Relaxed structures from a DFT study of the bcc Mo(110) / 7.2 F atoms per nm² / hcp Ru(0001) junction

They can include metastable forms and reference structures, such as a clean host or a free molecule. Learned potentials proposed many of the starting structures, and made any amorphous part.

One of the parted halves (F5Mo9Ru75), relaxed in r2SCAN with the first 30 atoms held:
89
Lattice="8.1495 0 0 1.4341 11.8579 0 0 0 34" pbc="T T F"
Ru 0.885 2.303 24.118
Ru 3.601 2.303 24.118
Ru 6.318 2.303 24.118
Ru 2.258 4.675 24.118
Ru 4.975 4.675 24.118
Ru 7.691 4.675 24.118
Ru 0.915 7.047 24.118
Ru 3.631 7.047 24.118
Ru 6.348 7.047 24.118
Ru 2.288 9.418 24.118
Ru 5.005 9.418 24.118
Ru 7.721 9.418 24.118
Ru 3.662 11.79 24.118
Ru 6.378 11.79 24.118
Ru 9.095 11.79 24.118
Ru 2.24 1.51 26.239
Ru 4.957 1.51 26.239
Ru 7.673 1.51 26.239
Ru 0.897 3.882 26.239
Ru 3.614 3.882 26.239
Ru 6.33 3.882 26.239
Ru 2.271 6.253 26.239
Ru 4.987 6.253 26.239
Ru 7.704 6.253 26.239
Ru 3.644 8.625 26.239
Ru 6.36 8.625 26.239
Ru 9.077 8.625 26.239
Ru 2.301 10.996 26.239
Ru 5.017 10.996 26.239
Ru 7.734 10.996 26.239
F 0.901 3.855 14.296
F 3.619 3.877 14.28
F 6.337 3.859 14.292
F 6.256 10.521 14.272
F 9.176 10.519 14.272
Mo 2.262 4.653 15.623
Mo 4.977 4.654 15.621
Mo 7.693 4.655 15.623
Mo 7.716 9.718 15.586
Mo 0.905 7.105 15.714
Mo 3.63 7.131 15.708
Mo 6.355 7.106 15.713
Mo 2.146 9.594 15.718
Mo 5.137 9.594 15.718
Ru 6.333 3.85 17.716
Ru 0.9 3.851 17.716
Ru 3.618 3.852 17.709
Ru 2.274 6.251 17.731
Ru 4.987 6.25 17.731
Ru 9.079 8.621 17.75
Ru 2.31 11.013 17.736
Ru 5.01 11.014 17.739
Ru 7.733 11.019 17.699
Ru 2.239 1.504 17.818
Ru 4.958 1.504 17.811
Ru 7.674 1.504 17.813
Ru 7.705 6.251 17.752
Ru 3.643 8.6 17.784
Ru 6.357 8.622 17.75
Ru 0.883 2.284 19.874
Ru 3.6 2.285 19.875
Ru 6.315 2.281 19.873
Ru 2.26 4.672 19.881
Ru 4.972 4.671 19.882
Ru 7.691 4.67 19.884
Ru 0.915 7.044 19.91
Ru 3.631 7.044 19.91
Ru 6.347 7.045 19.909
Ru 2.288 9.439 19.894
Ru 5.007 9.439 19.894
Ru 7.722 9.444 19.883
Ru 3.66 11.791 19.886
Ru 6.376 11.789 19.873
Ru 9.095 11.789 19.873
Ru 2.24 1.511 22.003
Ru 4.957 1.512 22.002
Ru 7.673 1.512 22.002
Ru 0.898 3.877 21.993
Ru 3.613 3.877 21.993
Ru 6.33 3.877 21.992
Ru 2.271 6.251 22.019
Ru 4.988 6.251 22.019
Ru 7.704 6.25 22.016
Ru 3.644 8.622 22.015
Ru 6.362 8.623 22.008
Ru 9.076 8.623 22.007
Ru 2.297 10.996 22.011
Ru 5.019 10.996 22.011
Ru 7.733 10.997 22.01

One of the parted halves (F3Mo56), relaxed in r2SCAN with the first 28 atoms held:
59
Lattice="8.1495 0 0 1.4341 11.8579 0 0 0 34" pbc="T T F"
Mo 1.506 0.423 6.5
Mo 4.519 1.27 6.5
Mo 7.532 2.117 6.5
Mo 2.396 2.964 6.5
Mo 5.409 3.811 6.5
Mo 8.422 4.658 6.5
Mo 3.285 5.505 6.5
Mo 6.298 6.352 6.5
Mo 1.162 7.199 6.5
Mo 4.175 8.046 6.5
Mo 7.188 8.893 6.5
Mo 2.051 9.74 6.5
Mo 5.064 10.587 6.5
Mo 8.077 11.434 6.5
Mo 0 0 8.745
Mo 3.013 0.847 8.745
Mo 6.026 1.694 8.745
Mo 0.889 2.541 8.745
Mo 3.902 3.388 8.745
Mo 6.915 4.235 8.745
Mo 1.779 5.082 8.745
Mo 4.792 5.929 8.745
Mo 7.805 6.776 8.745
Mo 2.668 7.623 8.745
Mo 5.681 8.47 8.745
Mo 8.694 9.317 8.745
Mo 3.558 10.164 8.745
Mo 6.571 11.011 8.745
Mo 1.509 0.421 11.007
Mo 4.533 1.265 10.978
Mo 7.538 2.114 10.997
Mo 2.393 2.955 10.992
Mo 5.406 3.809 10.984
Mo 8.422 4.667 10.988
Mo 3.279 5.508 11.005
Mo 6.283 6.351 10.986
Mo 1.158 7.209 11.017
Mo 4.178 8.043 10.987
Mo 7.187 8.885 11.022
Mo 2.064 9.736 10.98
Mo 5.075 10.592 11.014
Mo 8.077 11.415 11.005
Mo 6.004 1.687 13.127
Mo 3.91 3.403 13.126
Mo 6.922 4.193 13.137
Mo 4.832 5.944 13.125
Mo 3.531 10.071 13.111
Mo 3.028 0.812 13.191
Mo 0.866 2.628 13.173
Mo 1.819 4.991 13.181
Mo 7.819 6.707 13.169
Mo 2.637 7.672 13.175
Mo 5.722 8.398 13.176
Mo 8.704 9.403 13.198
Mo 6.5 11.098 13.181
Mo 1.454 11.823 13.172
F 1.296 1.161 14.651
F 1.389 6.463 14.666
F 6.989 9.626 14.661

One of the parted halves (F7Mo65), relaxed in r2SCAN with the first 28 atoms held:
72
Lattice="8.1495 0 0 1.4341 11.8579 0 0 0 34" pbc="T T F"
Mo 1.506 0.423 6.5
Mo 4.519 1.27 6.5
Mo 7.532 2.117 6.5
Mo 2.396 2.964 6.5
Mo 5.409 3.811 6.5
Mo 8.422 4.658 6.5
Mo 3.285 5.505 6.5
Mo 6.298 6.352 6.5
Mo 1.162 7.199 6.5
Mo 4.175 8.046 6.5
Mo 7.188 8.893 6.5
Mo 2.051 9.74 6.5
Mo 5.064 10.587 6.5
Mo 8.077 11.434 6.5
Mo 0 0 8.745
Mo 3.013 0.847 8.745
Mo 6.026 1.694 8.745
Mo 0.889 2.541 8.745
Mo 3.902 3.388 8.745
Mo 6.915 4.235 8.745
Mo 1.779 5.082 8.745
Mo 4.792 5.929 8.745
Mo 7.805 6.776 8.745
Mo 2.668 7.623 8.745
Mo 5.681 8.47 8.745
Mo 8.694 9.317 8.745
Mo 3.558 10.164 8.745
Mo 6.571 11.011 8.745
Mo 1.493 0.424 11.007
Mo 4.507 1.28 11.032
Mo 7.506 2.125 10.993
Mo 2.367 2.951 10.996
Mo 5.393 3.817 10.973
Mo 8.403 4.656 10.986
Mo 3.272 5.514 10.962
Mo 6.297 6.351 10.994
Mo 1.168 7.197 10.97
Mo 4.19 8.056 10.977
Mo 7.214 8.873 10.958
Mo 2.078 9.74 10.975
Mo 5.091 10.604 11.014
Mo 8.077 11.444 11.019
Mo 0.032 0.006 13.18
Mo 0.898 2.509 13.215
Mo 3.905 3.43 13.176
Mo 1.778 5.092 13.218
Mo 4.833 5.951 13.22
Mo 7.784 6.76 13.233
Mo 2.667 7.618 13.213
Mo 8.661 9.325 13.195
Mo 3.519 10.172 13.228
Mo 6.579 10.966 13.154
Mo 2.973 0.892 13.336
Mo 6.035 1.704 13.252
Mo 6.934 4.171 13.29
Mo 5.662 8.513 13.252
F 4.786 0.494 14.7
Mo 2.468 2.998 15.344
Mo 4.229 8.116 15.33
Mo 2.082 9.65 15.332
Mo 4.963 3.813 15.441
Mo 8.412 4.534 15.356
Mo 3.273 5.54 15.356
Mo 6.313 6.383 15.379
Mo 1.156 7.256 15.374
Mo 7.352 8.79 15.403
F 8.418 10.09 16.593
F 4.052 2.451 16.729
F 0.904 3.126 16.748
F 6.74 4.747 16.731
F 3.613 9.482 16.782
F 2.17 6.355 16.995

One of the parted halves (Ru75), relaxed in r2SCAN with the first 30 atoms held:
75
Lattice="8.1495 0 0 1.4341 11.8579 0 0 0 34" pbc="T T F"
Ru 0.885 2.303 24.118
Ru 3.601 2.303 24.118
Ru 6.318 2.303 24.118
Ru 2.258 4.675 24.118
Ru 4.975 4.675 24.118
Ru 7.691 4.675 24.118
Ru 0.915 7.047 24.118
Ru 3.631 7.047 24.118
Ru 6.348 7.047 24.118
Ru 2.288 9.418 24.118
Ru 5.005 9.418 24.118
Ru 7.721 9.418 24.118
Ru 3.662 11.79 24.118
Ru 6.378 11.79 24.118
Ru 9.095 11.79 24.118
Ru 2.24 1.51 26.239
Ru 4.957 1.51 26.239
Ru 7.673 1.51 26.239
Ru 0.897 3.882 26.239
Ru 3.614 3.882 26.239
Ru 6.33 3.882 26.239
Ru 2.271 6.253 26.239
Ru 4.987 6.253 26.239
Ru 7.704 6.253 26.239
Ru 3.644 8.625 26.239
Ru 6.36 8.625 26.239
Ru 9.077 8.625 26.239
Ru 2.301 10.996 26.239
Ru 5.017 10.996 26.239
Ru 7.734 10.996 26.239
Ru 2.242 1.506 17.822
Ru 4.957 1.507 17.821
Ru 7.675 1.505 17.82
Ru 0.899 3.878 17.821
Ru 3.617 3.877 17.821
Ru 6.333 3.876 17.822
Ru 2.273 6.248 17.821
Ru 4.989 6.25 17.821
Ru 7.705 6.25 17.822
Ru 3.645 8.621 17.821
Ru 6.364 8.621 17.821
Ru 9.079 8.619 17.821
Ru 2.303 10.994 17.822
Ru 5.02 10.992 17.821
Ru 7.736 10.992 17.822
Ru 0.885 2.303 19.858
Ru 3.601 2.303 19.859
Ru 6.317 2.302 19.858
Ru 2.258 4.674 19.858
Ru 4.975 4.675 19.858
Ru 7.692 4.674 19.858
Ru 0.915 7.046 19.858
Ru 3.632 7.046 19.858
Ru 6.348 7.046 19.859
Ru 2.288 9.418 19.858
Ru 5.005 9.417 19.858
Ru 7.722 9.417 19.858
Ru 3.662 11.789 19.858
Ru 6.379 11.789 19.858
Ru 9.095 11.789 19.859
Ru 2.24 1.509 21.997
Ru 4.957 1.509 21.997
Ru 7.674 1.509 21.997
Ru 0.898 3.88 21.997
Ru 3.614 3.88 21.997
Ru 6.33 3.88 21.996
Ru 2.271 6.252 21.996
Ru 4.988 6.252 21.997
Ru 7.704 6.252 21.997
Ru 3.644 8.624 21.997
Ru 6.361 8.624 21.997
Ru 9.077 8.623 21.997
Ru 2.301 10.994 21.997
Ru 5.018 10.995 21.997
Ru 7.734 10.995 21.997

One of the parted halves (F2Mo56), relaxed in r2SCAN with the first 28 atoms held:
58
Lattice="8.1495 0 0 1.4341 11.8579 0 0 0 34" pbc="T T F"
Mo 1.506 0.423 6.5
Mo 4.519 1.27 6.5
Mo 7.532 2.117 6.5
Mo 2.396 2.964 6.5
Mo 5.409 3.811 6.5
Mo 8.422 4.658 6.5
Mo 3.285 5.505 6.5
Mo 6.298 6.352 6.5
Mo 1.162 7.199 6.5
Mo 4.175 8.046 6.5
Mo 7.188 8.893 6.5
Mo 2.051 9.74 6.5
Mo 5.064 10.587 6.5
Mo 8.077 11.434 6.5
Mo 0 0 8.745
Mo 3.013 0.847 8.745
Mo 6.026 1.694 8.745
Mo 0.889 2.541 8.745
Mo 3.902 3.388 8.745
Mo 6.915 4.235 8.745
Mo 1.779 5.082 8.745
Mo 4.792 5.929 8.745
Mo 7.805 6.776 8.745
Mo 2.668 7.623 8.745
Mo 5.681 8.47 8.745
Mo 8.694 9.317 8.745
Mo 3.558 10.164 8.745
Mo 6.571 11.011 8.745
Mo 1.496 0.432 10.987
Mo 4.516 1.273 11.013
Mo 7.531 2.125 10.99
Mo 2.394 2.961 10.989
Mo 5.413 3.812 10.994
Mo 8.418 4.658 10.994
Mo 3.288 5.51 10.989
Mo 6.3 6.346 10.99
Mo 1.166 7.198 11.013
Mo 4.186 8.038 10.986
Mo 7.194 8.89 10.996
Mo 2.05 9.73 11.007
Mo 5.065 10.598 11.007
Mo 8.071 11.438 10.996
Mo 0.906 2.522 13.146
Mo 3.896 3.449 13.133
Mo 6.915 4.236 13.143
Mo 1.786 5.022 13.133
Mo 4.775 5.949 13.146
Mo 5.653 8.482 13.13
Mo 3.558 10.164 13.116
Mo 1.463 11.846 13.131
Mo 2.998 0.89 13.191
Mo 6.044 1.723 13.175
Mo 7.787 6.747 13.176
Mo 2.684 7.581 13.191
Mo 8.658 9.394 13.177
Mo 6.607 10.937 13.178
F 4.708 0.547 14.652
F 0.975 7.927 14.651

One of the parted halves (F5Mo9Ru75), relaxed in r2SCAN with the first 30 atoms held:
89
Lattice="8.1495 0 0 1.4341 11.8579 0 0 0 34" pbc="T T F"
Ru 0.885 2.303 24.118
Ru 3.601 2.303 24.118
Ru 6.318 2.303 24.118
Ru 2.258 4.675 24.118
Ru 4.975 4.675 24.118
Ru 7.691 4.675 24.118
Ru 0.915 7.047 24.118
Ru 3.631 7.047 24.118
Ru 6.348 7.047 24.118
Ru 2.288 9.418 24.118
Ru 5.005 9.418 24.118
Ru 7.721 9.418 24.118
Ru 3.662 11.79 24.118
Ru 6.378 11.79 24.118
Ru 9.095 11.79 24.118
Ru 2.24 1.51 26.239
Ru 4.957 1.51 26.239
Ru 7.673 1.51 26.239
Ru 0.897 3.882 26.239
Ru 3.614 3.882 26.239
Ru 6.33 3.882 26.239
Ru 2.271 6.253 26.239
Ru 4.987 6.253 26.239
Ru 7.704 6.253 26.239
Ru 3.644 8.625 26.239
Ru 6.36 8.625 26.239
Ru 9.077 8.625 26.239
Ru 2.301 10.996 26.239
Ru 5.017 10.996 26.239
Ru 7.734 10.996 26.239
F 0.903 3.856 14.294
F 3.621 3.875 14.28
F 6.339 3.858 14.291
F 6.256 10.521 14.272
F 9.179 10.516 14.272
Mo 2.264 4.651 15.623
Mo 4.979 4.652 15.622
Mo 7.696 4.654 15.623
Mo 7.718 9.718 15.587
Mo 0.907 7.103 15.715
Mo 3.632 7.128 15.708
Mo 6.357 7.106 15.713
Mo 2.148 9.588 15.717
Mo 5.14 9.593 15.716
Ru 6.335 3.849 17.715
Ru 0.902 3.85 17.715
Ru 3.619 3.851 17.709
Ru 2.276 6.25 17.731
Ru 4.989 6.249 17.731
Ru 2.311 11.011 17.736
Ru 5.012 11.012 17.739
Ru 7.735 11.018 17.699
Ru 2.241 1.503 17.818
Ru 4.959 1.502 17.811
Ru 7.675 1.503 17.813
Ru 7.707 6.249 17.752
Ru 3.645 8.599 17.784
Ru 6.358 8.62 17.75
Ru 9.081 8.62 17.75
Ru 0.884 2.283 19.874
Ru 3.601 2.284 19.875
Ru 6.316 2.28 19.873
Ru 2.261 4.671 19.881
Ru 4.973 4.67 19.882
Ru 7.692 4.669 19.884
Ru 0.916 7.043 19.91
Ru 3.632 7.043 19.91
Ru 6.348 7.044 19.909
Ru 2.289 9.438 19.894
Ru 5.008 9.438 19.894
Ru 7.723 9.443 19.883
Ru 3.661 11.79 19.885
Ru 6.377 11.788 19.873
Ru 9.096 11.788 19.873
Ru 2.24 1.511 22.003
Ru 4.958 1.511 22.002
Ru 7.673 1.511 22.002
Ru 0.898 3.877 21.993
Ru 3.614 3.877 21.993
Ru 6.331 3.877 21.992
Ru 7.704 6.25 22.016
Ru 2.271 6.251 22.019
Ru 4.988 6.251 22.019
Ru 3.645 8.622 22.015
Ru 6.362 8.622 22.008
Ru 9.076 8.622 22.007
Ru 2.298 10.996 22.011
Ru 5.02 10.996 22.011
Ru 7.733 10.997 22.01

One of the parted halves (F3Mo56), relaxed in r2SCAN with the first 28 atoms held:
59
Lattice="8.1495 0 0 1.4341 11.8579 0 0 0 34" pbc="T T F"
Mo 1.506 0.423 6.5
Mo 4.519 1.27 6.5
Mo 7.532 2.117 6.5
Mo 2.396 2.964 6.5
Mo 5.409 3.811 6.5
Mo 8.422 4.658 6.5
Mo 3.285 5.505 6.5
Mo 6.298 6.352 6.5
Mo 1.162 7.199 6.5
Mo 4.175 8.046 6.5
Mo 7.188 8.893 6.5
Mo 2.051 9.74 6.5
Mo 5.064 10.587 6.5
Mo 8.077 11.434 6.5
Mo 0 0 8.745
Mo 3.013 0.847 8.745
Mo 6.026 1.694 8.745
Mo 0.889 2.541 8.745
Mo 3.902 3.388 8.745
Mo 6.915 4.235 8.745
Mo 1.779 5.082 8.745
Mo 4.792 5.929 8.745
Mo 7.805 6.776 8.745
Mo 2.668 7.623 8.745
Mo 5.681 8.47 8.745
Mo 8.694 9.317 8.745
Mo 3.558 10.164 8.745
Mo 6.571 11.011 8.745
Mo 1.501 0.43 10.991
Mo 4.516 1.269 10.997
Mo 7.538 2.106 10.984
Mo 2.399 2.964 11.019
Mo 5.42 3.804 10.975
Mo 8.436 4.663 11.01
Mo 3.289 5.487 11.011
Mo 6.299 6.35 11.004
Mo 1.174 7.192 10.962
Mo 4.182 8.043 10.999
Mo 7.188 8.891 11.02
Mo 2.041 9.744 11.008
Mo 5.049 10.595 10.967
Mo 8.073 11.435 11.012
Mo 3.073 0.739 13.126
Mo 5.974 1.774 13.124
Mo 6.899 4.176 13.116
Mo 2.637 7.623 13.126
Mo 8.75 9.238 13.146
Mo 3.6 10.144 13.134
Mo 0.011 0.077 13.191
Mo 0.889 2.457 13.188
Mo 3.912 3.397 13.212
Mo 1.714 5.188 13.178
Mo 4.83 5.877 13.159
Mo 7.827 6.74 13.198
Mo 5.635 8.535 13.153
Mo 6.577 11.006 13.208
F 2.186 3.676 14.631
F 8.304 10.718 14.634
F 6.1 7.111 14.657

One of the parted halves (F4Mo9Ru75), relaxed in r2SCAN with the first 30 atoms held:
88
Lattice="8.1495 0 0 1.4341 11.8579 0 0 0 34" pbc="T T F"
Ru 0.885 2.303 24.118
Ru 3.601 2.303 24.118
Ru 6.318 2.303 24.118
Ru 2.258 4.675 24.118
Ru 4.975 4.675 24.118
Ru 7.691 4.675 24.118
Ru 0.915 7.047 24.118
Ru 3.631 7.047 24.118
Ru 6.348 7.047 24.118
Ru 2.288 9.418 24.118
Ru 5.005 9.418 24.118
Ru 7.721 9.418 24.118
Ru 3.662 11.79 24.118
Ru 6.378 11.79 24.118
Ru 9.095 11.79 24.118
Ru 2.24 1.51 26.239
Ru 4.957 1.51 26.239
Ru 7.673 1.51 26.239
Ru 0.897 3.882 26.239
Ru 3.614 3.882 26.239
Ru 6.33 3.882 26.239
Ru 2.271 6.253 26.239
Ru 4.987 6.253 26.239
Ru 7.704 6.253 26.239
Ru 3.644 8.625 26.239
Ru 6.36 8.625 26.239
Ru 9.077 8.625 26.239
Ru 2.301 10.996 26.239
Ru 5.017 10.996 26.239
Ru 7.734 10.996 26.239
F 0.977 3.88 14.315
F 6.258 3.887 14.31
F 6.256 10.539 14.286
F 9.185 10.529 14.285
Mo 7.693 4.677 15.635
Mo 7.72 9.708 15.581
Mo 2.319 4.66 15.655
Mo 4.918 4.668 15.652
Mo 0.907 7.118 15.702
Mo 3.633 7.124 15.689
Mo 6.354 7.124 15.7
Mo 2.151 9.582 15.722
Mo 5.141 9.591 15.723
Ru 0.899 3.845 17.73
Ru 3.619 3.839 17.703
Ru 6.337 3.843 17.728
Ru 7.706 6.237 17.727
Ru 2.282 6.252 17.725
Ru 4.983 6.252 17.725
Ru 9.079 8.616 17.749
Ru 2.31 11.011 17.737
Ru 5.013 11.012 17.741
Ru 7.734 11.013 17.708
Ru 2.24 1.499 17.816
Ru 4.96 1.498 17.81
Ru 7.674 1.492 17.816
Ru 3.645 8.6 17.791
Ru 6.361 8.617 17.751
Ru 0.884 2.285 19.864
Ru 3.601 2.279 19.879
Ru 6.316 2.282 19.865
Ru 2.262 4.673 19.882
Ru 4.973 4.672 19.882
Ru 7.691 4.673 19.884
Ru 0.915 7.039 19.909
Ru 3.633 7.04 19.908
Ru 6.349 7.04 19.909
Ru 2.288 9.437 19.893
Ru 5.008 9.438 19.894
Ru 7.724 9.443 19.885
Ru 3.661 11.787 19.886
Ru 6.378 11.785 19.873
Ru 9.096 11.784 19.873
Ru 2.238 1.51 22.002
Ru 4.96 1.511 22.001
Ru 7.674 1.512 22
Ru 0.897 3.875 21.996
Ru 3.614 3.874 21.988
Ru 6.333 3.876 21.996
Ru 2.271 6.25 22.02
Ru 4.989 6.25 22.02
Ru 7.705 6.25 22.014
Ru 3.645 8.621 22.015
Ru 6.363 8.622 22.007
Ru 9.077 8.621 22.006
Ru 2.298 10.995 22.012
Ru 5.02 10.996 22.011
Ru 7.734 10.996 22.013
